Relaxed surfaces of NbSi2 (P6422)

Miller indices refer to the conventional cell with roughly a = 4.8 Å, c = 6.6 Å. A slab's termination, or an adsorbate's site, needn't be the most stable one. Unless it was free, the lattice is the bulk crystal's, which may come from another functional.

A (0001) slab (6 Nb and 12 Si atoms), relaxed in r2SCAN:
18
Lattice="4.7959 0 0 -2.3979 4.1534 0 0 0 25.7448" pbc="T T F"
Nb 2.398 0 7.434
Si 0.011 1.422 7.361
Si 2.387 2.731 7.361
Si 1.139 0.642 9.553
Nb -1.199 2.077 9.612
Si 1.259 3.511 9.553
Si 3.649 0.649 11.782
Nb 1.199 2.077 11.763
Si -1.251 3.504 11.782
Nb 2.398 0 13.982
Si 0.011 1.318 13.963
Si 2.387 2.835 13.963
Nb -1.199 2.077 16.133
Si 1.126 0.665 16.191
Si 1.272 3.488 16.191
Nb 1.199 2.077 18.311
Si 3.559 0.701 18.384
Si -1.161 3.452 18.384

A (10-11) slab (9 Nb and 18 Si atoms), relaxed in r2SCAN:
27
Lattice="4.7959 0 0 2.3979 7.7802 0 0 0 25.3744" pbc="T T F"
Si 3.576 2.369 7.61
Si 2.395 0.25 8.117
Nb 1.144 2.596 8.634
Si 6.065 5.185 8.665
Nb 2.399 7.453 9.18
Nb 3.626 4.419 9.74
Si 3.512 1.82 9.912
Si 4.787 6.677 10.239
Si 1.258 1.142 10.89
Si 1.262 3.707 10.96
Si 2.411 5.893 11.531
Nb 3.59 0.365 12.094
Si 3.545 3.017 12.101
Nb 4.806 5.2 12.687
Nb 1.192 2.255 13.281
Si 3.545 7.383 13.273
Si 2.411 4.508 13.844
Si 6.058 6.693 14.414
Si 3.656 1.478 14.484
Si 4.787 3.723 15.135
Si 1.114 0.8 15.463
Nb 3.626 5.981 15.634
Nb 2.399 2.947 16.194
Nb 3.542 0.024 16.74
Si 6.065 5.215 16.709
Si 4.793 2.37 17.257
Si 1.178 0.251 17.765

A (11-21) slab (15 Nb and 30 Si atoms), relaxed in r2SCAN:
45
Lattice="8.1414 0 0 3.9037 7.1445 0 0 0 24.655" pbc="T T F"
Si 1.798 0.252 7.454
Nb 8.48 2.594 7.576
Si 7.029 4.855 7.592
Si 4.5 4.506 7.796
Si 6.032 1.858 7.853
Nb 11.365 6.794 7.891
Si 2.783 2.466 8.15
Si 9.503 4.913 8.167
Nb 4.214 0.057 8.274
Si 7.073 3.419 9.647
Nb 5.689 5.782 9.747
Si 8.525 0.969 9.786
Nb 4.564 2.73 9.995
Si 3.152 5.18 10.012
Si 6.073 0.291 10.081
Si 8.218 5.611 10.365
Si 2.808 0.894 10.502
Nb 9.56 3.256 10.461
Si 4.262 6.58 11.921
Nb 7.09 1.781 11.967
Si 5.669 4.124 11.981
Si 4.576 1.181 12.327
Si 3.231 3.449 12.327
Nb 9.93 5.881 12.327
Si 1.471 1.633 12.674
Si 8.131 4.046 12.734
Nb 6.748 6.407 12.688
Si 5.676 2.595 14.153
Nb 4.27 4.947 14.194
Si 7.085 0.11 14.29
Si 9.892 4.349 14.643
Si 8.543 6.586 14.574
Nb 3.223 1.934 14.66
Nb 8.147 2.411 14.908
Si 6.773 4.759 14.869
Si 1.415 0.064 15.008
Nb 5.737 0.96 16.381
Si 4.309 3.371 16.505
Si 10.984 5.792 16.488
Si 3.284 0.229 16.802
Nb 8.441 5.06 16.764
Si 1.695 2.843 16.859
Si 8.318 0.79 17.063
Nb 5.369 5.578 17.079
Si 6.724 3.174 17.201

A (11-20) slab (15 Nb and 30 Si atoms), relaxed in r2SCAN with the first 18 atoms held:
45
Lattice="6.5789 0 0 0 8.3067 0 0 0 25.6304" pbc="T T F"
Si 4.386 0.658 10.927
Si 2.193 7.649 10.927
Nb 2.193 2.077 10.987
Si 4.386 3.496 11.047
Si 2.193 4.811 11.047
Nb 4.386 6.23 10.987
Nb 0 0 12.186
Si 0 2.838 12.186
Si 0 5.469 12.186
Si 2.193 3.496 13.325
Si 4.386 4.811 13.325
Si 2.193 0.658 13.445
Nb 4.386 2.077 13.385
Nb 2.193 6.23 13.385
Si 4.386 7.649 13.445
Si 0 1.316 14.584
Nb 0 4.153 14.584
Si 0 6.991 14.584
Si 0.198 2.906 7.326
Si 6.381 5.401 7.326
Nb 0 0 7.505
Si 2.244 3.433 8.528
Si 4.335 4.873 8.528
Si 2.2 0.622 8.649
Si 4.379 7.685 8.649
Nb 4.48 2.053 8.654
Nb 2.099 6.253 8.654
Si 0.027 1.304 9.78
Nb 0 4.153 9.765
Si 6.551 7.003 9.78
Si 4.38 0.66 15.722
Si 2.199 7.647 15.722
Nb 2.204 2.075 15.768
Si 4.387 3.501 15.837
Si 2.192 4.806 15.837
Nb 4.375 6.231 15.768
Nb 0 0 16.975
Si 0.033 2.769 17.038
Si 6.546 5.538 17.038
Nb 4.333 2.075 18.043
Nb 2.246 6.231 18.043
Si 2.202 3.547 18.062
Si 4.377 4.76 18.062
Si 2.23 0.67 18.151
Si 4.349 7.637 18.151

A (10-10) slab (18 Nb and 36 Si atoms), relaxed in r2SCAN:
54
Lattice="4.7959 0 0 0 13.1577 0 0 0 27.2401" pbc="T T F"
Nb 2.398 2.193 7.653
Si 1.206 0.067 8.077
Si 3.59 4.319 8.077
Si 1.362 6.798 8.397
Si 3.434 10.746 8.397
Si 0 2.193 8.725
Si 0 8.772 8.839
Nb 3.566 0.011 9.46
Nb 1.23 4.375 9.46
Nb 3.668 6.557 9.464
Nb 1.127 10.987 9.464
Si 2.398 8.772 10.19
Si 2.398 2.193 10.286
Si 1.238 0.018 10.857
Si 3.558 4.368 10.857
Si 1.288 6.575 10.917
Si 3.508 10.969 10.917
Nb 0 2.193 11.566
Nb 0 8.772 11.575
Si 3.521 0.014 12.184
Si 1.275 4.372 12.184
Si 3.557 6.573 12.173
Si 1.239 10.971 12.173
Si 2.398 2.193 12.899
Si 2.398 8.772 12.871
Nb 3.607 4.401 13.618
Nb 1.209 6.564 13.622
Nb 3.587 10.98 13.622
Nb 1.189 13.143 13.618
Si 0 8.772 14.341
Si 0 2.193 14.37
Si 1.159 4.392 15.067
Si 3.673 6.593 15.056
Si 1.123 10.951 15.056
Si 3.637 13.151 15.067
Nb 2.398 2.193 15.665
Nb 2.398 8.772 15.674
Si 3.686 4.39 16.323
Si 1.11 13.154 16.323
Si 1.16 6.597 16.383
Si 3.636 10.947 16.383
Si 0 8.772 16.954
Si 0 2.193 17.051
Nb 1.271 4.408 17.776
Nb 3.628 6.589 17.78
Nb 1.168 10.954 17.78
Nb 3.525 13.136 17.776
Si 2.398 2.193 18.401
Si 2.398 8.772 18.515
Si 1.036 0.219 18.843
Si 3.76 4.167 18.843
Si 1.192 6.646 19.163
Si 3.604 10.898 19.163
Nb 0 8.772 19.587

A (10-12) slab (12 Nb and 24 Si atoms), relaxed in r2SCAN:
36
Lattice="4.7959 0 0 0 10.5964 0 0 0 25.1374" pbc="T T F"
Si 1.188 9.787 7.623
Si 0.081 2.402 8.004
Si 1.121 5.242 8.291
Nb 3.598 9.006 8.359
Nb 2.405 1.316 8.757
Si 1.205 7.753 9.032
Nb 3.556 4.364 9.144
Si 0.008 0.348 9.454
Si 3.575 6.824 9.859
Si 1.191 3.277 9.979
Si 2.375 9.706 10.462
Si 3.662 2.207 10.822
Nb 1.18 5.723 10.898
Nb 0.004 8.677 11.268
Nb 1.206 1.088 11.7
Si 3.657 4.615 11.711
Si 2.425 7.644 12.064
Si 1.138 3.575 12.566
Si 3.536 10.573 12.572
Si 0.027 6.504 13.073
Nb 3.604 2.463 13.438
Si 1.259 9.533 13.427
Nb 2.402 5.471 13.869
Nb 3.577 8.425 14.24
Si 1.264 1.345 14.315
Si 4.773 4.442 14.676
Si 3.589 0.274 15.158
Si 1.177 7.324 15.279
Si 2.406 3.203 15.683
Nb 1.159 9.785 15.993
Si 3.603 6.395 16.106
Nb 0.007 2.236 16.38
Nb 1.2 5.142 16.779
Si 3.519 8.906 16.846
Si 2.479 1.15 17.134
Si 3.586 4.361 17.515

A (22-43) slab (30 Nb and 60 Si atoms), relaxed in r2SCAN:
90
Lattice="8.3067 0 0 4.1534 14.9959 0 0 0 24.3528" pbc="T T F"
Si 3.576 4.439 7.379
Si 8.996 9.432 7.45
Nb 6.272 4.425 7.533
Si 2.602 6.811 7.465
Si 5.586 6.845 7.492
Nb 8.247 6.948 7.54
Si 8.928 4.4 7.568
Si 3.564 9.232 7.554
Nb 6.249 9.338 7.559
Si 7.61 11.274 8.431
Si 0.639 1.351 8.539
Si 4.774 11.287 8.462
Nb 10.407 11.27 8.549
Si 6.719 13.83 8.453
Si 9.788 13.801 8.507
Si 3.585 1.192 8.611
Nb 4.107 13.865 8.552
Nb 6.248 1.32 8.656
Si 7.664 3.286 9.443
Nb 2.085 3.267 9.51
Si 4.804 3.26 9.493
Si 9.618 5.777 9.539
Si 4.821 8.289 9.504
Nb 4.143 5.784 9.553
Si 7.011 5.767 9.573
Si 7.663 8.243 9.643
Nb 10.385 8.264 9.592
Si 3.513 10.243 10.519
Si 5.458 12.703 10.522
Nb 8.275 12.674 10.498
Nb 2.095 0.211 10.639
Si 4.808 0.206 10.561
Nb 6.228 10.195 10.607
Si 8.963 10.172 10.639
Si 11.146 12.708 10.587
Si 7.683 0.174 10.68
Nb 6.242 2.128 11.624
Si 3.516 2.175 11.616
Si 2.825 4.62 11.639
Si 5.449 4.607 11.645
Si 8.967 7.139 11.629
Si 0.688 2.118 11.687
Nb 8.3 4.607 11.651
Si 3.492 7.092 11.707
Nb 6.23 7.107 11.672
Si 7.645 9.075 12.645
Si 4.814 9.028 12.724
Nb 10.384 9.06 12.681
Si 6.979 11.547 12.714
Nb 4.146 11.56 12.701
Si 9.603 11.56 12.707
Si 4.841 14.049 12.666
Si 7.669 13.991 12.736
Nb 10.396 14.039 12.729
Nb 2.095 0.96 13.714
Si 7.683 0.997 13.673
Nb 2.075 5.972 13.746
Si 4.81 5.995 13.713
Si 4.808 0.965 13.792
Si 1.305 3.464 13.831
Si 6.993 3.459 13.765
Si 7.667 5.924 13.834
Nb 4.122 3.493 13.855
Si 3.509 7.924 14.71
Nb 6.231 7.903 14.761
Si 8.974 7.878 14.849
Si 5.464 10.39 14.813
Nb 8.296 10.384 14.8
Si 11.165 10.4 14.78
Nb 6.238 12.9 14.842
Si 8.958 12.908 14.859
Si 11.817 12.881 14.91
Nb 10.401 14.847 15.698
Si 7.739 14.976 15.742
Nb 8.261 2.302 15.801
Si 5.635 2.365 15.846
Nb 6.253 4.897 15.804
Si 4.792 14.816 15.814
Si 2.566 2.338 15.9
Si 3.457 4.892 15.922
Si 8.928 4.88 15.891
Nb 2.095 6.828 16.794
Si 7.718 6.935 16.799
Nb 4.094 9.219 16.812
Nb 10.425 11.742 16.819
Si 4.775 11.767 16.785
Si 4.842 6.734 16.903
Si 9.74 9.321 16.86
Si 6.756 9.356 16.888
Si 7.729 11.727 16.974

A (21-31) slab (21 Nb and 42 Si atoms), relaxed in r2SCAN with the first 24 atoms held:
63
Lattice="8.1414 0 0 1.0785 10.5413 0 0 0 25.3282" pbc="T T F"
Si 5.364 10.086 10.711
Nb 1.785 7.196 11.016
Si 5.676 5.412 11.08
Nb 6.742 7.79 11.271
Nb 7.088 3.113 11.525
Si 3.233 4.812 11.538
Si 8.119 5.494 11.83
Si 0.36 0.814 11.971
Si 4.575 2.601 12.022
Si 1.46 3.106 12.238
Nb 6.023 0.217 12.543
Si 2.851 8.974 12.607
Nb 2.838 0.81 12.798
Nb 4.263 6.675 13.052
Si 8.549 8.374 13.065
Si 5.294 9.056 13.357
Si 5.676 4.375 13.498
Si 1.75 6.163 13.549
Si 6.777 6.668 13.765
Si 7.088 1.995 14.134
Nb 3.197 3.779 14.07
Nb 8.154 4.372 14.325
Si 4.645 1.394 14.592
Nb 1.438 10.237 14.579
Si 1.772 0.356 7.449
Si 6.202 2.271 7.732
Nb 7.438 0.072 8.021
Si 2.523 2.723 8.039
Si 4.189 8.748 8.147
Nb 4.173 0.693 8.309
Si 1.689 8.399 8.446
Nb 5.674 6.532 8.64
Si 6.658 8.934 8.64
Si 7.104 4.248 8.94
Si 3.251 5.926 9.072
Si 8.161 6.564 9.179
Si 0.371 1.828 9.52
Nb 4.629 3.618 9.478
Nb 1.439 4.215 9.785
Si 6.049 1.239 10.037
Nb 2.86 10.074 10.094
Si 2.814 1.906 10.355
Si 8.459 9.591 10.439
Si 4.266 7.783 10.487
Si 1.402 2.078 14.891
Si 2.857 7.949 14.985
Si 7.036 9.783 15.027
Si 3.95 10.226 15.271
Nb 8.498 7.379 15.649
Si 4.259 5.567 15.675
Nb 5.323 7.956 15.864
Nb 5.708 3.252 16.023
Si 1.721 5.03 16.221
Si 6.72 5.586 16.275
Si 7.084 1.018 16.624
Si 3.243 2.692 16.614
Si 8.251 3.206 16.787
Nb 4.536 0.424 17.026
Si 1.579 9.155 17.137
Nb 1.479 0.941 17.251
Nb 2.906 6.939 17.41
Si 7.244 9.054 17.357
Si 3.943 9.165 17.926

A (10-13) slab (18 Nb and 36 Si atoms), relaxed in r2SCAN with the first 21 atoms held:
54
Lattice="4.7959 0 0 2.3979 14.0902 0 0 0 26.7226" pbc="T T F"
Si 4.796 5.259 11.268
Si 3.537 9.374 11.576
Si 3.657 14.071 11.576
Nb 2.398 4.096 11.883
Si 6.055 8.211 12.19
Si 5.935 12.907 12.19
Si 4.796 2.932 12.497
Nb 3.597 6.956 12.852
Nb 3.597 11.653 12.852
Si 2.398 1.586 13.208
Si 1.139 5.701 13.515
Si 6.055 10.398 13.515
Nb 4.796 0.423 13.822
Si 3.657 4.538 14.129
Si 3.537 9.235 14.129
Si 4.796 13.35 14.436
Nb 1.199 3.283 14.792
Nb 5.995 7.98 14.792
Si 2.398 12.004 15.147
Si 3.537 2.028 15.454
Si 3.657 6.725 15.454
Si 4.774 12.404 7.506
Nb 2.306 11.408 8.159
Si 3.447 1.318 8.335
Si 3.635 5.831 8.492
Si 4.654 10.177 8.733
Nb 1.091 0.163 9.001
Nb 1.237 4.938 9.075
Si 2.458 9.017 9.294
Si 3.614 3.578 9.506
Si 5.874 13.091 9.606
Nb 4.851 7.776 9.958
Si 1.193 2.504 10.131
Si 3.641 11.879 10.271
Si 2.435 6.683 10.449
Nb 3.592 1.227 10.971
Nb 5.991 10.658 10.95
Nb 4.775 10.84 15.747
Si 1.253 0.845 16.078
Si 1.184 5.533 16.124
Si 2.389 9.683 16.365
Nb 3.584 4.312 16.722
Nb 5.977 13.69 16.727
Si 4.824 8.265 17.153
Si 1.104 3.001 17.408
Si 3.517 12.422 17.514
Nb 2.433 7.205 17.662
Si 3.649 1.968 17.997
Si 6.052 11.262 17.994
Si 4.906 6 18.23
Nb 1.213 0.601 18.598
Nb 3.638 10.003 18.558
Si 6.008 9.081 19.161
Si 3.619 0.128 19.453

A (21-30) slab (21 Nb and 42 Si atoms), relaxed in r2SCAN with the first 24 atoms held:
63
Lattice="6.5789 0 0 0 12.6887 0 0 0 26.0955" pbc="T T F"
Nb 0 4.985 11.066
Nb 2.193 11.329 11.066
Si 4.386 9.925 11.275
Si 2.193 8.633 11.524
Si 0 2.198 11.602
Nb 4.386 7.251 11.851
Si 0 12.303 12.099
Si 2.193 5.869 12.178
Si 4.386 4.577 12.426
Nb 2.193 3.172 12.636
Nb 0 9.517 12.636
Si 4.386 1.768 12.845
Si 2.193 0.476 13.094
Si 0 6.73 13.172
Nb 4.386 11.782 13.421
Si 0 4.146 13.669
Si 2.193 10.4 13.747
Si 4.386 9.109 13.996
Nb 0 1.36 14.206
Nb 2.193 7.704 14.206
Si 4.386 6.299 14.415
Si 2.193 5.007 14.664
Si 0 11.262 14.742
Nb 4.386 3.625 14.99
Si 0.23 11.033 7.659
Nb 0.023 8.553 8.037
Nb 2.208 2.188 8.145
Si 4.391 1.002 8.204
Si 2.275 12.273 8.444
Si 6.528 5.96 8.516
Nb 4.444 10.933 8.794
Si 0.003 3.177 8.875
Si 2.229 9.454 9.013
Si 4.382 8.245 9.239
Nb 0.042 0.408 9.473
Nb 2.19 6.802 9.611
Si 4.388 5.456 9.745
Si 2.2 4.084 9.931
Si 0.017 10.299 10.063
Nb 4.392 2.708 10.295
Si 6.567 7.759 10.524
Si 2.188 1.334 10.644
Si 4.391 0.046 10.822
Si 6.573 8.711 15.177
Si 2.199 2.242 15.299
Si 4.381 0.958 15.546
Nb 2.201 12.252 15.718
Nb 0.018 5.905 15.81
Si 4.367 10.843 15.924
Si 2.222 9.559 16.294
Si 6.555 3.185 16.364
Nb 4.447 8.172 16.546
Si 2.31 6.726 16.829
Si 0.021 0.46 16.89
Si 4.403 5.386 17.094
Nb 2.264 4.047 17.205
Nb 6.531 10.464 17.323
Si 4.39 2.582 17.506
Si 0.346 7.967 17.513
Si 2.17 1.421 17.724
Nb 4.291 12.629 17.976
Si 4.155 10.032 18.32
Si 2.083 11.443 18.356

A (11-22) slab (18 Nb and 36 Si atoms), relaxed in r2SCAN:
54
Lattice="8.1414 0 0 0 8.3067 0 0 0 25.211" pbc="T T F"
Si 4.252 4.735 7.372
Nb 4.263 2.044 7.532
Si 4.199 7.692 7.557
Nb 6.727 0.064 7.846
Si 6.676 2.718 7.765
Si 6.593 5.715 7.752
Si 1.063 7.685 8.119
Nb 0.992 2.055 8.226
Si 0.858 4.711 8.155
Si 2.857 0.659 9.277
Si 2.813 3.502 9.304
Nb 2.829 6.221 9.316
Si 5.316 1.294 9.722
Nb 5.332 4.158 9.684
Si 5.318 6.993 9.683
Si 7.82 3.491 9.988
Nb 7.792 6.22 10.047
Si 7.752 0.639 10.113
Nb 1.432 2.074 11.317
Si 1.464 4.802 11.262
Si 1.401 7.64 11.358
Nb 3.885 0.008 11.637
Si 3.899 2.858 11.619
Si 3.894 5.48 11.603
Si 6.403 7.641 11.936
Nb 6.37 2.072 11.981
Si 6.338 4.813 12.01
Si 0.057 0.659 13.201
Nb 0.024 6.226 13.23
Si 8.133 3.488 13.275
Si 2.501 1.327 13.608
Nb 2.51 4.162 13.574
Si 2.496 7.011 13.592
Si 4.931 0.649 13.949
Si 4.994 3.487 13.853
Nb 4.963 6.227 13.894
Si 6.784 4.793 15.098
Nb 6.744 2.066 15.164
Si 6.717 7.644 15.223
Nb 1.062 0.005 15.527
Si 1.077 2.84 15.528
Si 1.079 5.448 15.489
Nb 3.566 2.068 15.895
Si 3.538 4.813 15.934
Si 3.581 7.655 15.907
Nb 5.402 6.209 16.985
Si 5.537 0.557 17.056
Si 5.331 3.531 17.092
Nb 7.809 4.217 17.365
Si 7.86 6.872 17.446
Si 7.944 1.562 17.459
Si 2.196 3.539 17.654
Nb 2.132 6.198 17.679
Si 2.143 0.582 17.839
